Relaxed point defects in TiRu7O16 (Immm)

Each is one defect in a periodic cell, named by the atoms that it adds and removes. Nearby atoms may have rearranged, and its site needn't be the most stable one. Unless it was free, the lattice is the bulk crystal's, which may come from another functional.

One O vacancy (O63Ru28Ti4, net moment 9.2 μB), relaxed in r2SCAN:
95
Lattice="-6.4007 6.4056 0 6.4007 6.4056 0 0 0 -12.3246" pbc="T T T"
O 0.079 1.242 -10.865
O 0.079 11.569 -10.865
Ru 0.019 3.204 -10.782
O -3.205 4.471 -10.797
O 3.194 4.461 -10.767
O -0.004 5.14 -10.823
Ru -3.166 6.406 -10.804
O -0.004 7.671 -10.823
O -3.205 8.34 -10.797
O 3.194 8.35 -10.767
Ru 0.019 9.607 -10.782
Ru 3.162 6.406 -10.733
O -1.255 3.192 -9.253
Ru -6.369 6.406 -9.267
Ru -0.016 6.406 -9.266
O 4.491 6.406 -9.254
O -1.255 9.619 -9.253
Ru -3.192 3.207 -9.225
O 1.276 3.199 -9.243
O -4.452 6.406 -9.249
O -1.928 6.406 -9.236
O 1.916 6.406 -9.226
Ru -3.192 9.604 -9.225
O 1.276 9.612 -9.243
O 0.01 1.255 -7.716
Ru 0.009 3.202 -7.713
O -3.19 4.468 -7.667
O 3.213 4.462 -7.675
O 0.002 5.146 -7.711
Ru -3.198 6.406 -7.707
Ru 3.213 6.406 -7.715
O 0.002 7.665 -7.711
O -3.19 8.343 -7.667
O 3.213 8.349 -7.675
Ru 0.009 9.609 -7.713
O 0.01 11.557 -7.716
Ti -3.19 3.2 -6.162
O -1.235 3.195 -6.162
O 1.252 3.205 -6.162
Ru -6.394 6.406 -6.162
O -4.449 6.406 -6.162
O -1.936 6.406 -6.162
Ru 0.008 6.406 -6.162
O 1.97 6.406 -6.162
O 4.458 6.406 -6.162
Ti -3.19 9.611 -6.162
O -1.235 9.616 -6.162
O 1.252 9.606 -6.162
O -3.19 4.468 -4.658
O -3.19 8.343 -4.658
O 0.01 1.255 -4.609
Ru 0.009 3.202 -4.612
O 3.213 4.462 -4.649
O 0.002 5.146 -4.614
Ru -3.198 6.406 -4.617
Ru 3.213 6.406 -4.609
O 0.002 7.665 -4.614
O 3.213 8.349 -4.649
Ru 0.009 9.609 -4.612
O 0.01 11.557 -4.609
Ru -3.192 3.207 -3.1
O -1.255 3.192 -3.072
O 1.276 3.199 -3.082
Ru -6.369 6.406 -3.058
O -4.452 6.406 -3.076
O -1.928 6.406 -3.089
Ru -0.016 6.406 -3.059
O 1.916 6.406 -3.098
O 4.491 6.406 -3.071
Ru -3.192 9.604 -3.1
O -1.255 9.619 -3.072
O 1.276 9.612 -3.082
O 3.194 4.461 -1.557
Ru 3.162 6.406 -1.591
O 3.194 8.35 -1.557
O 0.079 1.242 -1.459
Ru 0.019 3.204 -1.543
O -3.205 4.471 -1.528
O -0.004 5.14 -1.502
Ru -3.166 6.406 -1.521
O -0.004 7.671 -1.502
O -3.205 8.34 -1.528
Ru 0.019 9.607 -1.543
O 0.079 11.569 -1.459
Ru -3.186 3.188 0
O -1.24 3.185 0
O 1.272 3.22 0
Ru 3.215 3.217 0
O -1.937 6.406 0
Ti 0.027 6.406 0
O 1.961 6.406 0
O 4.379 6.406 0
Ti 6.17 6.406 0
O -1.24 9.626 0
O 1.272 9.591 0
